Relaxed point defects in Sr2HfO4 (P42/ncm)

Each is one defect in a periodic cell, named by the atoms that it adds and removes. Nearby atoms may have rearranged, and its site needn't be the most stable one. Unless it was free, the lattice is the bulk crystal's, which may come from another functional.

Co in place of one Hf atom (CoHf15O64Sr32, charge +3, atomic moments summing to 3.6 μB), loosely relaxed in r2SCAN:
112
Lattice="11.6418 0 0 0 11.6418 0 0 0 12.5753" pbc="T T T"
O 10.198 1.441 0.002
O 4.358 1.457 0.002
Hf 11.639 2.912 0.002
O 1.458 4.355 0.001
Hf 2.918 5.817 0.002
O 4.364 4.361 0.296
O 10.192 4.363 0.29
O 4.365 10.187 0.296
O 10.198 10.198 0.287
Sr 0.077 0.073 1.844
Sr 5.902 0.08 1.863
Sr 2.835 2.822 1.863
Sr 8.663 2.825 1.855
Sr 0.075 5.909 1.865
Sr 5.888 5.891 1.88
Sr 2.835 8.661 1.858
Sr 8.661 8.656 1.857
O 2.622 0.24 2.042
O 0.25 2.625 2.045
O 8.496 6.048 2.049
O 8.531 0.234 2.053
O 6.061 2.668 2.052
O 2.658 6.056 2.052
O 0.242 8.546 2.05
O 6.063 8.495 2.052
O 9.049 3.066 4.247
O 11.459 5.507 4.244
O 9.087 9.081 4.195
O 5.498 11.453 4.246
O 3.003 3.001 4.319
O 5.515 5.515 4.266
O 3.063 9.052 4.253
Sr 5.703 2.937 4.441
Sr 2.944 5.71 4.44
Sr 8.861 5.676 4.418
Sr 5.675 8.848 4.417
O 11.576 11.564 4.437
Sr 11.631 2.915 4.458
Sr 11.636 8.858 4.47
Sr 2.911 11.634 4.457
Sr 8.867 11.631 4.466
O 7.298 7.287 5.915
O 7.286 1.45 5.969
O 1.459 7.279 5.976
O 1.35 1.345 6.169
O 10.189 7.284 6.195
Hf 8.723 8.721 6.18
O 7.277 10.181 6.186
O 10.281 1.362 6.278
Hf 8.753 2.886 6.282
O 7.296 4.336 6.278
Hf 0 5.819 6.286
Hf 5.821 5.819 6.286
O 4.348 7.303 6.291
Hf 2.889 8.751 6.288
O 1.362 10.277 6.29
Co 0 11.64 6.284
Hf 5.821 11.64 6.286
O 4.363 1.456 6.385
Hf 2.919 2.917 6.391
O 1.453 4.355 6.374
O 10.291 10.292 6.401
O 10.183 4.359 6.593
O 4.356 10.188 6.602
O 4.344 4.35 6.656
Sr 2.774 0.008 8.106
Sr 8.73 0.007 8.11
O 0.064 0.072 8.132
Sr 0.005 2.778 8.099
Sr 8.702 5.93 8.13
Sr 2.784 5.966 8.149
Sr 0.014 8.72 8.111
Sr 5.939 8.698 8.129
Sr 5.967 2.788 8.15
O 6.143 0.184 8.326
O 8.578 2.589 8.318
O 0.186 6.129 8.328
O 6.129 6.121 8.306
O 2.595 8.574 8.324
O 8.64 8.638 8.253
O 2.553 2.557 8.376
O 5.582 3.144 10.516
O 11.403 3.094 10.52
O 3.141 5.587 10.519
O 8.98 5.577 10.518
O 5.581 8.974 10.518
O 11.394 9.017 10.525
O 3.11 11.403 10.517
O 9.021 11.396 10.527
Sr 2.984 2.978 10.711
Sr 8.811 2.973 10.712
Sr 5.749 5.748 10.691
Sr 11.561 5.733 10.706
Sr 2.98 8.811 10.717
Sr 8.808 8.812 10.71
Sr 5.741 11.56 10.708
Sr 11.566 11.569 10.727
O 1.446 1.442 12.283
O 7.278 1.451 12.275
O 1.45 7.274 12.28
O 7.275 7.275 12.273
Hf 8.722 0.005 12.572
Hf 5.821 2.913 12.571
O 7.277 4.363 12.571
Hf 8.725 5.822 12.567
O 4.365 7.275 12.572
O 10.184 7.283 12.568
Hf 0.002 8.725 12.568
Hf 5.82 8.725 12.574
O 1.444 10.196 12.569
O 7.284 10.181 12.568
Hf 2.921 11.633 12.572

Co in place of one Hf atom (CoHf15O64Sr32, charge -3, atomic moments summing to 2.1 μB), loosely relaxed in r2SCAN:
112
Lattice="11.6418 0 0 0 11.6418 0 0 0 12.5753" pbc="T T T"
O 10.173 1.463 0.005
O 7.277 4.359 0.008
Hf 8.733 5.813 0.017
O 4.365 7.271 0.009
O 10.182 7.264 0.047
Hf -0.001 8.71 0.034
Hf 5.819 8.728 0.017
O 1.467 10.168 0.001
O 7.269 10.175 0.045
Hf 8.715 11.635 0.034
O 4.367 4.362 0.308
O 10.182 4.362 0.323
O 4.368 10.176 0.322
O 10.182 10.176 0.342
Sr 0.118 0.113 1.78
Sr 5.87 0.08 1.919
Sr 2.837 2.833 1.878
Sr 8.655 2.819 1.885
Sr 0.086 5.865 1.92
Sr 5.889 5.883 1.891
Sr 8.651 8.645 1.883
Sr 2.825 8.652 1.885
O 2.698 0.274 2.017
O 0.28 2.694 2.017
O 6.052 2.659 2.047
O 2.664 6.048 2.047
O 8.462 0.267 2.068
O 8.462 6.05 2.062
O 0.274 8.46 2.068
O 6.056 8.458 2.061
O 11.531 11.53 4.037
O 8.97 3.161 4.226
O 5.533 5.528 4.238
O 11.424 5.467 4.25
O 3.167 8.966 4.226
O 8.977 8.975 4.192
O 3.156 3.15 4.254
O 5.478 11.419 4.25
Sr 11.596 2.741 4.486
Sr 5.73 2.954 4.465
Sr 2.959 5.725 4.465
Sr 8.851 5.706 4.456
Sr 5.711 8.846 4.455
Sr 11.587 9.059 4.514
Sr 2.75 11.595 4.487
Sr 9.061 11.584 4.514
O 7.256 7.254 5.93
O 7.272 1.453 5.96
O 1.456 7.27 5.958
O 1.513 1.51 6.088
O 10.137 7.216 6.235
Hf 8.736 8.73 6.245
O 7.225 10.135 6.235
O 10.154 1.479 6.295
Hf 2.907 2.903 6.341
Hf 8.757 2.881 6.292
O 7.275 4.366 6.293
Hf 0.001 5.816 6.292
Hf 5.821 5.815 6.291
O 4.369 7.266 6.293
Hf 2.888 8.751 6.29
O 1.49 10.152 6.291
Co -0.001 11.636 6.293
Hf 5.821 11.637 6.293
O 4.417 1.497 6.351
O 1.508 4.417 6.35
O 10.13 10.122 6.5
O 10.187 4.364 6.622
O 4.373 10.178 6.622
O 4.386 4.377 6.652
Sr 2.582 0.046 8.071
Sr 8.896 0.038 8.099
Sr 0.052 2.575 8.071
Sr 5.93 2.791 8.13
Sr 2.796 5.924 8.129
Sr 8.684 5.903 8.12
Sr 5.908 8.677 8.12
Sr 0.045 8.89 8.1
O 6.168 0.219 8.333
O 6.109 6.103 8.345
O 0.223 6.162 8.332
O 8.481 8.476 8.33
O 2.664 2.659 8.394
O 8.476 2.669 8.358
O 2.672 8.472 8.356
O 0.11 0.101 8.549
O 5.59 3.175 10.525
O 11.366 3.174 10.516
O 3.182 5.587 10.525
O 8.975 5.586 10.539
O 5.59 8.967 10.538
O 3.183 11.363 10.516
O 11.36 8.932 10.566
O 8.941 11.357 10.566
Sr 2.994 2.99 10.703
Sr 8.816 2.984 10.7
Sr 5.755 5.748 10.695
Sr 11.555 5.767 10.663
Sr 2.989 8.811 10.699
Sr 8.803 8.797 10.704
Sr 5.773 11.548 10.663
Sr 11.521 11.515 10.806
O 1.46 1.454 12.237
O 7.273 1.454 12.262
O 1.46 7.269 12.262
O 7.274 7.268 12.278
O 4.371 1.457 12.539
Hf 0.001 2.921 12.549
O 1.461 4.367 12.537
Hf 2.926 11.637 12.549
Hf 5.823 2.904 12.57
Hf 2.909 5.818 12.571

Co in place of one Hf atom (CoHf15O64Sr32, charge -2, atomic moments summing to 3 μB), relaxed in r2SCAN:
112
Lattice="11.6418 0 0 0 11.6418 0 0 0 12.5753" pbc="T T T"
Hf 8.733 5.816 0.004
O 10.177 7.276 0.022
Hf 5.818 8.73 0.004
Hf 11.64 8.721 0.016
O 7.279 10.175 0.022
Hf 8.724 11.639 0.016
O 4.372 4.37 0.304
O 10.191 4.371 0.31
O 4.373 10.188 0.31
O 10.19 10.188 0.329
Sr 0.103 0.102 1.821
Sr 5.88 0.084 1.902
Sr 2.836 2.831 1.867
Sr 8.659 2.824 1.872
Sr 0.084 5.881 1.9
Sr 5.892 5.892 1.878
Sr 8.652 8.648 1.868
Sr 2.829 8.655 1.872
O 2.677 0.266 2.024
O 0.27 2.677 2.025
O 6.06 2.664 2.043
O 2.663 6.057 2.043
O 8.474 0.261 2.057
O 8.47 6.053 2.05
O 0.265 8.474 2.056
O 6.058 8.47 2.05
O 11.514 11.496 4.133
O 8.986 3.155 4.226
O 5.537 5.533 4.235
O 11.422 5.485 4.243
O 3.153 8.982 4.228
O 8.985 8.983 4.191
O 5.486 11.418 4.244
O 3.141 3.144 4.253
Sr 2.964 5.729 4.45
Sr 8.841 5.715 4.439
Sr 5.714 8.838 4.44
Sr 11.596 2.823 4.466
Sr 5.727 2.958 4.45
Sr 11.594 8.987 4.484
Sr 2.81 11.594 4.471
Sr 9.006 11.593 4.483
O 7.264 7.26 5.931
O 7.282 1.447 5.955
O 1.45 7.278 5.958
O 1.495 1.494 6.081
O 10.142 7.227 6.231
Hf 8.738 8.735 6.236
O 7.229 10.14 6.23
O 4.412 1.498 6.341
O 10.178 1.462 6.284
Hf 2.905 2.902 6.334
Hf 8.76 2.881 6.284
O 1.5 4.412 6.339
O 7.279 4.36 6.284
Hf 0 5.819 6.286
Hf 5.82 5.819 6.285
O 4.363 7.279 6.285
Hf 2.883 8.757 6.286
O 1.464 10.176 6.285
Co 0 11.64 6.284
Hf 5.821 11.64 6.286
O 10.146 10.145 6.489
O 4.379 4.377 6.64
O 10.192 4.36 6.614
O 4.36 10.191 6.617
Sr 2.638 0.048 8.086
Sr 8.834 0.047 8.099
Sr 0.047 2.649 8.086
Sr 5.927 2.799 8.13
Sr 2.804 5.925 8.13
Sr 8.68 5.911 8.12
Sr 5.912 8.677 8.119
Sr 0.044 8.814 8.103
O 6.159 0.219 8.327
O 8.488 2.658 8.342
O 6.107 6.103 8.334
O 0.222 6.152 8.328
O 2.654 8.484 8.344
O 8.498 8.496 8.317
O 0.129 0.14 8.436
O 2.655 2.657 8.38
O 5.587 3.17 10.519
O 11.379 3.166 10.514
O 3.17 5.583 10.519
O 8.977 5.579 10.527
O 5.584 8.977 10.526
O 11.374 8.963 10.545
O 3.166 11.375 10.513
O 8.963 11.37 10.546
Sr 2.992 2.988 10.702
Sr 8.816 2.98 10.698
Sr 5.748 5.748 10.692
Sr 11.556 5.758 10.671
Sr 2.986 8.812 10.698
Sr 8.808 8.804 10.703
Sr 11.537 11.538 10.748
Sr 5.76 11.557 10.669
O 1.452 1.45 12.241
O 7.27 1.449 12.261
O 1.451 7.267 12.26
O 7.27 7.268 12.266
O 4.364 1.463 12.547
O 1.465 4.361 12.548
Hf 2.919 -0.001 12.554
O 10.174 1.466 12.573
Hf 0.002 2.916 12.555
Hf 5.824 2.907 12.567
O 7.281 4.359 12.572
Hf 2.91 5.822 12.567
O 4.361 7.279 12.572
O 1.468 10.172 12.572

Co in place of one Hf atom (CoHf15O64Sr32, atomic moments summing to 2.9 μB), loosely relaxed in r2SCAN:
112
Lattice="11.6418 0 0 0 11.6418 0 0 0 12.5753" pbc="T T T"
O 4.349 1.463 0.009
Hf 0.001 2.906 -0.001
Hf 5.823 2.909 0.004
O 1.465 4.347 0.009
Hf 2.911 5.82 0.004
Hf 2.908 11.64 -0.001
O 4.377 4.374 0.315
O 10.202 4.369 0.297
O 4.371 10.2 0.297
O 10.21 10.208 0.3
Sr 0.074 0.07 1.864
Sr 5.915 0.07 1.875
Sr 2.828 2.828 1.867
Sr 8.673 2.822 1.867
Sr 0.075 5.911 1.875
Sr 5.905 5.901 1.867
Sr 2.822 8.673 1.867
Sr 8.661 8.661 1.861
O 8.494 6.063 2.043
O 6.065 8.491 2.043
O 2.613 0.237 2.053
O 8.541 0.231 2.063
O 0.238 2.61 2.052
O 6.081 2.648 2.051
O 2.652 6.08 2.051
O 0.232 8.539 2.063
O 9.003 3.132 4.241
O 5.549 5.549 4.242
O 11.421 5.53 4.241
O 3.135 9 4.24
O 9.007 9.004 4.205
O 5.531 11.42 4.242
O 3.134 3.131 4.258
Sr 5.732 2.971 4.435
Sr 2.97 5.728 4.435
Sr 8.828 5.716 4.427
Sr 5.72 8.827 4.427
Sr 11.599 2.919 4.463
Sr 11.576 8.863 4.495
O 11.517 11.515 4.488
Sr 2.92 11.595 4.463
Sr 8.864 11.572 4.494
O 7.272 7.269 5.943
O 7.296 1.434 5.967
O 1.437 7.294 5.967
O 1.473 1.47 6.053
O 10.167 7.25 6.238
Hf 8.738 8.736 6.247
O 7.252 10.165 6.238
O 10.222 1.418 6.285
O 4.39 1.473 6.332
Hf 2.904 2.903 6.324
Hf 8.759 2.881 6.285
O 7.291 4.348 6.284
O 1.475 4.388 6.332
Hf 0 5.819 6.286
Hf 5.821 5.819 6.285
O 4.351 7.289 6.285
Hf 2.883 8.758 6.285
O 1.42 10.22 6.285
Co 0 11.64 6.284
Hf 5.821 11.64 6.286
O 10.17 10.168 6.516
O 10.205 4.344 6.604
O 4.371 4.369 6.628
O 4.346 10.203 6.604
Sr 8.722 0.04 8.107
O 0.126 0.124 8.08
Sr 2.779 0.064 8.075
Sr 0.067 2.778 8.074
Sr 5.924 2.814 8.142
Sr 2.813 5.92 8.142
Sr 8.67 5.906 8.134
Sr 0.044 8.721 8.107
Sr 5.911 8.67 8.134
O 6.111 0.22 8.33
O 8.507 2.635 8.33
O 0.22 6.11 8.33
O 6.092 6.091 8.329
O 2.639 8.505 8.329
O 8.508 8.504 8.312
O 2.636 2.633 8.367
O 5.577 3.144 10.527
O 11.41 3.096 10.507
O 3.148 5.577 10.526
O 8.991 5.562 10.518
O 5.562 8.986 10.518
O 11.405 9.025 10.517
O 3.1 11.409 10.507
O 9.028 11.405 10.518
Sr 2.98 2.98 10.71
Sr 8.819 2.969 10.703
Sr 5.738 5.733 10.703
Sr 11.569 5.723 10.696
Sr 2.968 8.819 10.703
Sr 8.814 8.815 10.704
Sr 5.727 11.563 10.696
Sr 11.568 11.564 10.707
O 1.432 1.43 12.271
O 7.271 1.438 12.273
O 1.44 7.27 12.273
O 7.266 7.264 12.255
O 10.192 1.448 12.572
O 7.286 4.354 12.572
Hf 8.731 5.817 12.565
O 4.357 7.283 12.572
O 10.177 7.291 12.56
Hf -0.001 8.733 12.571
Hf 5.819 8.73 12.565
O 1.45 10.191 12.572
O 7.293 10.175 12.56
Hf 8.734 11.639 12.572

Co in place of one Hf atom (CoHf15O64Sr32, charge +2, atomic moments summing to 1 μB), loosely relaxed in r2SCAN:
112
Lattice="11.6418 0 0 0 11.6418 0 0 0 12.5753" pbc="T T T"
O 7.277 4.354 0.02
Hf 8.717 5.824 0.012
O 4.355 7.277 0.02
O 10.164 7.288 0.012
Hf 5.825 8.718 0.012
Hf 11.634 8.714 0.007
O 7.288 10.164 0.012
Hf 8.713 11.633 0.007
O 4.364 4.365 0.289
O 10.186 4.363 0.295
O 4.362 10.186 0.295
O 10.212 10.212 0.295
Sr 0.09 0.087 1.849
Sr 5.899 0.078 1.849
Sr 2.828 2.833 1.848
Sr 8.64 2.819 1.83
Sr 0.083 5.896 1.849
Sr 2.813 8.644 1.829
Sr 5.885 5.88 1.868
Sr 8.684 8.689 1.917
O 2.636 0.25 2.034
O 0.246 2.634 2.033
O 6.034 2.648 2.044
O 2.653 6.037 2.044
O 8.51 0.236 2.061
O 8.488 6.086 2.066
O 0.232 8.507 2.061
O 6.082 8.484 2.066
O 8.991 3.11 4.221
O 11.434 5.56 4.241
O 3.113 8.988 4.221
O 5.559 11.438 4.241
O 3.034 3.031 4.301
O 5.495 5.5 4.256
O 9.205 9.203 4.341
Sr 8.849 0.038 4.436
Sr 5.727 2.945 4.414
Sr 11.635 2.96 4.413
Sr 8.841 5.623 4.393
Sr 2.94 5.723 4.414
Sr 5.627 8.846 4.393
Sr 0.041 8.85 4.436
O 11.501 11.503 4.357
Sr 2.958 11.631 4.413
O 7.277 7.277 5.819
O 7.306 1.462 6.008
O 1.462 7.306 6.008
Co 0.126 0.127 6.107
O 1.395 1.395 6.11
O 10.345 1.484 6.193
Hf 8.63 8.631 6.219
O 1.484 10.345 6.193
Hf 5.848 0.002 6.268
O 4.376 1.455 6.335
Hf 8.781 2.891 6.265
O 7.289 4.349 6.278
O 1.455 4.375 6.337
Hf 0.004 5.847 6.267
Hf 5.793 5.792 6.274
O 4.348 7.288 6.278
O 10.252 7.389 6.266
Hf 2.89 8.782 6.265
O 7.39 10.253 6.267
Hf 2.91 2.911 6.364
O 10.159 4.425 6.56
O 4.425 10.158 6.56
O 4.345 4.346 6.669
O 10.585 10.585 6.997
O 11.352 11.353 8.006
Sr 2.941 0.006 8.101
Sr 5.966 2.814 8.148
Sr 0.009 2.942 8.101
Sr 2.808 5.963 8.148
Sr 8.588 0.091 8.187
Sr 8.672 5.86 8.172
Sr 0.095 8.59 8.186
Sr 5.865 8.677 8.171
O 6.03 0.22 8.338
O 8.589 2.651 8.32
O 0.214 6.033 8.338
O 6.12 6.124 8.29
O 8.545 8.54 8.259
O 2.655 8.587 8.32
O 2.533 2.531 8.351
O 11.383 3.103 10.499
O 5.589 3.153 10.506
O 3.158 5.592 10.506
O 8.972 5.577 10.53
O 5.573 8.967 10.529
O 11.385 8.982 10.529
O 3.106 11.385 10.499
O 8.985 11.388 10.53
Sr 2.965 2.969 10.697
Sr 8.811 2.988 10.737
Sr 5.743 5.738 10.701
Sr 11.554 5.719 10.739
Sr 2.983 8.814 10.738
Sr 8.796 8.8 10.712
Sr 5.722 11.549 10.739
Sr 11.519 11.515 10.778
O 1.422 1.422 12.25
O 7.264 1.441 12.278
O 1.441 7.264 12.278
O 7.258 7.258 12.261
O 4.345 1.457 12.544
O 1.457 4.345 12.544
O 10.186 1.436 12.565
Hf 5.81 2.911 12.563
Hf 11.637 2.902 12.565
Hf 2.91 5.809 12.562
O 1.436 10.187 12.566
Hf 2.901 11.636 12.565

Na in place of one Sr atom (Hf16NaO64Sr31, charge +1), loosely relaxed in r2SCAN:
112
Lattice="11.6418 0 0 0 11.6418 0 0 0 12.5753" pbc="T T T"
O 10.15 1.478 0.02
Hf 11.621 2.906 0.043
O 7.259 4.356 0.029
Hf 8.696 5.82 0.016
O 4.315 7.3 0.044
O 10.137 7.284 0.023
Hf 5.791 8.732 0.041
Hf 11.615 8.74 0.035
Hf 8.72 0 0.061
O 7.255 10.185 0.054
Hf 2.865 11.633 0.055
O 4.351 4.375 0.252
O 10.167 4.379 0.291
O 10.185 10.204 0.333
O 4.335 10.192 0.384
Na 11.593 0.229 1.563
Sr 0.049 5.842 1.843
Sr 5.87 0.099 1.859
Sr 8.61 2.851 1.862
Sr 2.805 3.058 1.887
Sr 5.871 5.882 1.864
Sr 2.79 8.622 1.87
Sr 8.639 8.643 1.871
O 2.646 5.933 2.049
O 8.453 0.27 2.095
O 3.267 0.583 2.145
O 5.995 2.7 2.059
O 0.233 2.846 2.089
O 8.454 6.056 2.072
O 0.238 8.398 2.06
O 6.07 8.449 2.078
O 2.129 11.251 2.169
O 8.886 3.206 4.25
O 3.143 3.257 4.278
O 5.572 5.617 4.298
O 11.362 5.714 4.273
O 3.196 8.827 4.258
O 8.989 9.004 4.268
O 5.723 11.341 4.27
Sr 5.717 3.018 4.437
Sr 11.529 3.084 4.436
Sr 8.739 5.733 4.44
Sr 2.988 5.79 4.446
Sr 11.531 8.522 4.425
Sr 5.724 8.736 4.436
Sr 8.514 11.539 4.444
Sr 3.059 11.499 4.484
O 1.406 1.391 5.855
O 7.239 1.445 6.041
O 10.2 1.361 6.01
O 7.27 7.273 6.012
O 1.316 10.181 5.973
O 1.439 7.239 6.054
O 4.339 1.452 6.247
Hf 2.878 2.901 6.282
Hf 8.72 2.877 6.281
O 1.396 4.329 6.314
Hf 11.606 5.794 6.338
Hf 2.856 8.73 6.295
Hf 8.711 8.729 6.311
Hf 5.779 11.63 6.321
O 7.256 4.334 6.376
Hf 5.796 5.815 6.352
O 4.334 7.295 6.414
O 10.164 7.272 6.358
O 7.234 10.167 6.374
Hf 0.007 0.011 6.499
O 10.178 4.323 6.589
O 4.264 10.236 6.562
O 10.18 10.231 6.551
O 4.33 4.363 6.654
Sr 8.553 0.014 8.217
Sr 5.903 2.828 8.157
Sr 0.055 2.943 8.234
Sr 2.802 5.91 8.164
Sr 8.636 5.911 8.18
Sr 11.62 8.58 8.211
Sr 5.889 8.654 8.193
Sr 2.95 0.073 8.256
O 8.626 2.546 8.32
O 2.613 2.598 8.325
O 2.522 8.651 8.327
O 5.956 0.233 8.37
O 0.272 0.259 8.382
O 0.205 6.009 8.378
O 6.093 6.098 8.372
O 8.511 8.538 8.36
O 5.621 3.176 10.506
O 3.164 5.607 10.505
O 8.928 5.563 10.536
O 11.297 8.93 10.54
O 11.387 3.135 10.559
O 5.543 8.997 10.562
O 3.141 11.43 10.601
O 8.938 11.398 10.567
Sr 2.976 2.973 10.743
Sr 8.792 2.961 10.745
Sr 5.739 5.731 10.74
Sr 2.95 8.824 10.739
Sr 11.504 5.741 10.777
Sr 8.779 8.811 10.773
Sr 11.53 11.534 10.81
Sr 5.726 11.57 10.791
O 7.259 1.451 12.311
O 1.407 7.244 12.272
O 7.23 7.266 12.284
O 1.426 1.43 12.393
O 1.468 10.11 12.4
O 4.357 1.458 12.457
O 1.449 4.354 12.51
Hf 2.885 5.832 12.541
Hf 5.794 2.903 12.569

Na in place of one Sr atom (Hf16NaO64Sr31, charge +3), loosely relaxed in r2SCAN:
112
Lattice="11.6418 0 0 0 11.6418 0 0 0 12.5753" pbc="T T T"
Hf 2.91 0.01 0.045
Hf 8.656 0.118 0.028
O 10.143 1.518 0.047
Hf 0.013 2.91 0.05
Hf 8.745 5.836 0.006
Hf 0.118 8.657 0.032
Hf 5.837 8.743 0.007
O 10.165 7.351 0.079
O 1.518 10.144 0.05
O 7.348 10.167 0.081
O 4.4 4.397 0.342
O 10.226 4.413 0.264
O 4.412 10.223 0.262
O 10.271 10.274 0.481
Na 0.352 0.348 1.684
Sr 5.762 0.093 1.888
Sr 2.857 2.857 1.89
Sr 8.673 2.976 1.897
Sr 0.097 5.771 1.886
Sr 5.904 5.905 1.881
Sr 8.572 8.57 1.884
Sr 2.967 8.67 1.897
O 10.354 10.406 1.945
O 6.077 2.674 2.037
O 2.678 6.071 2.039
O 2.875 0.266 2.091
O 8.318 0.416 2.082
O 0.268 2.868 2.094
O 8.474 5.983 2.062
O 0.403 8.325 2.082
O 5.986 8.475 2.063
O 3.219 3.217 4.261
O 8.916 3.257 4.267
O 5.636 5.635 4.308
O 11.37 5.736 4.28
O 3.255 8.914 4.267
O 8.875 8.859 4.255
O 5.728 11.373 4.28
Sr 11.528 8.567 4.439
Sr 8.568 11.527 4.442
Sr 5.787 3.021 4.453
Sr 11.548 3.109 4.46
Sr 3.021 5.787 4.452
Sr 8.752 5.781 4.466
Sr 5.778 8.753 4.465
Sr 3.108 11.547 4.458
O 1.42 1.419 5.842
O 10.225 1.39 6.001
O 7.279 1.46 6.029
O 1.461 7.277 6.031
O 1.391 10.226 6.005
O 7.287 7.285 6.114
Hf 5.821 0.004 6.339
O 4.362 1.446 6.287
Hf 2.907 2.907 6.279
Hf 8.75 2.894 6.289
O 1.446 4.361 6.283
Hf 0.003 5.822 6.34
Hf 2.893 8.748 6.29
Hf 8.744 8.742 6.306
O 7.281 4.343 6.405
Hf 5.817 5.817 6.366
O 4.347 7.285 6.405
O 10.201 7.293 6.375
O 7.291 10.198 6.363
O 10.229 10.233 6.36
Hf 0.03 0.029 6.462
O 10.215 4.346 6.609
O 4.345 10.216 6.608
O 4.36 4.361 6.651
Sr 8.612 0.011 8.245
Sr 2.929 0.068 8.205
Sr 5.933 2.832 8.164
Sr 0.068 2.931 8.203
Sr 2.834 5.932 8.165
Sr 8.664 5.936 8.158
Sr 0.017 8.613 8.245
Sr 5.937 8.666 8.161
O 8.669 2.547 8.335
O 2.599 2.601 8.308
O 2.55 8.667 8.336
O 0.223 0.227 8.363
O 6.055 0.252 8.38
O 0.256 6.051 8.382
O 6.1 6.101 8.389
O 8.617 8.624 8.367
O 5.556 3.204 10.522
O 3.205 5.556 10.524
O 8.998 5.624 10.531
O 5.623 8.996 10.534
O 11.441 3.132 10.556
O 11.335 9.069 10.645
O 9.068 11.339 10.644
O 3.135 11.437 10.556
Sr 2.961 2.962 10.701
Sr 8.857 3.025 10.725
Sr 5.766 5.767 10.729
Sr 3.026 8.855 10.726
Sr 5.693 11.567 10.75
Sr 11.571 5.691 10.754
Sr 8.794 8.798 10.768
Sr 11.605 11.602 10.813
O 7.248 1.454 12.173
O 1.455 7.248 12.177
O 7.271 7.27 12.313
O 1.441 1.439 12.372
O 4.363 1.488 12.542
Hf 5.82 2.933 12.547
O 1.492 4.361 12.543
O 7.31 4.353 12.552
Hf 2.935 5.82 12.551
O 4.354 7.31 12.557

Na in place of one Sr atom (Hf16NaO64Sr31, atomic moments summing to 0.3 μB), loosely relaxed in r2SCAN:
112
Lattice="11.6418 0 0 0 11.6418 0 0 0 12.5753" pbc="T T T"
Hf 11.624 2.898 0.045
O 7.256 4.356 0.026
Hf 8.698 5.817 0.009
O 4.316 7.299 0.035
O 10.139 7.274 0.016
Hf 5.792 8.734 0.03
Hf 11.618 8.729 0.036
O 7.258 10.18 0.032
Hf 2.865 11.633 0.048
Hf 8.721 -0.001 0.068
O 10.153 1.475 0.084
O 4.354 4.378 0.255
O 10.158 4.371 0.265
O 10.165 10.18 0.328
O 4.343 10.194 0.362
Na 11.566 0.158 1.748
Sr 5.863 0.093 1.872
Sr 8.608 2.842 1.868
Sr 2.811 3.073 1.886
Sr 0.045 5.811 1.859
Sr 5.865 5.881 1.86
Sr 2.794 8.618 1.87
Sr 8.639 8.636 1.873
O 2.646 5.918 2.037
O 8.389 0.26 2.085
O 3.288 0.603 2.128
O 5.995 2.7 2.055
O 0.271 2.993 2.073
O 8.451 6.041 2.068
O 0.246 8.375 2.051
O 6.059 8.455 2.069
O 2.195 11.218 2.132
O 3.14 3.247 4.279
O 8.927 3.169 4.26
O 5.555 5.605 4.278
O 11.346 5.652 4.273
O 3.177 8.849 4.263
O 8.952 8.967 4.261
O 5.635 11.332 4.266
Sr 5.708 3.005 4.436
Sr 11.531 3.017 4.432
Sr 8.76 5.74 4.441
Sr 2.975 5.791 4.444
Sr 11.533 8.666 4.418
Sr 5.73 8.755 4.435
Sr 8.666 11.549 4.436
Sr 3 11.504 4.478
O 1.426 1.412 5.927
O 7.251 1.44 6.003
O 1.434 7.249 6.027
O 7.266 7.271 6.008
O 10.19 1.436 6.249
O 1.38 10.175 6.153
O 4.343 1.457 6.257
Hf 2.88 2.908 6.29
Hf 8.71 2.897 6.303
O 1.396 4.335 6.315
O 7.24 4.345 6.332
Hf 5.795 5.819 6.335
Hf 11.605 5.806 6.32
O 10.173 7.289 6.347
Hf 2.872 8.722 6.309
Hf 8.71 8.731 6.308
Hf 5.789 11.633 6.3
Hf 11.636 0.009 6.443
O 4.342 7.283 6.387
O 7.245 10.178 6.352
O 4.33 4.37 6.647
O 10.149 4.36 6.618
O 4.295 10.213 6.59
O 10.171 10.22 6.556
Sr 2.907 0.08 8.222
Sr 8.576 0.059 8.198
Sr 5.887 2.829 8.16
Sr 0.051 2.896 8.199
Sr 2.8 5.912 8.163
Sr 8.632 5.911 8.173
Sr 0.011 8.598 8.199
Sr 5.885 8.655 8.182
O 2.624 2.624 8.339
O 8.488 2.614 8.345
O 2.57 8.555 8.347
O 0.27 0.221 8.372
O 5.984 0.238 8.36
O 0.214 6.025 8.372
O 6.088 6.088 8.361
O 8.486 8.523 8.359
O 11.372 3.1 10.549
O 5.613 3.192 10.508
O 3.189 5.602 10.499
O 8.917 5.568 10.531
O 11.297 8.927 10.537
O 5.545 8.991 10.552
O 3.125 11.422 10.584
O 8.954 11.423 10.567
Sr 2.981 2.969 10.739
Sr 8.789 2.963 10.748
Sr 5.743 5.736 10.729
Sr 2.955 8.816 10.739
Sr 11.498 5.734 10.762
Sr 8.786 8.819 10.762
Sr 11.537 11.54 10.808
Sr 5.721 11.568 10.774
O 7.26 1.457 12.296
O 1.412 7.241 12.252
O 7.233 7.267 12.287
O 1.431 1.435 12.403
O 4.363 1.455 12.432
O 1.466 10.104 12.398
O 1.452 4.355 12.454
Hf 2.882 5.83 12.527
Hf 5.792 2.899 12.563
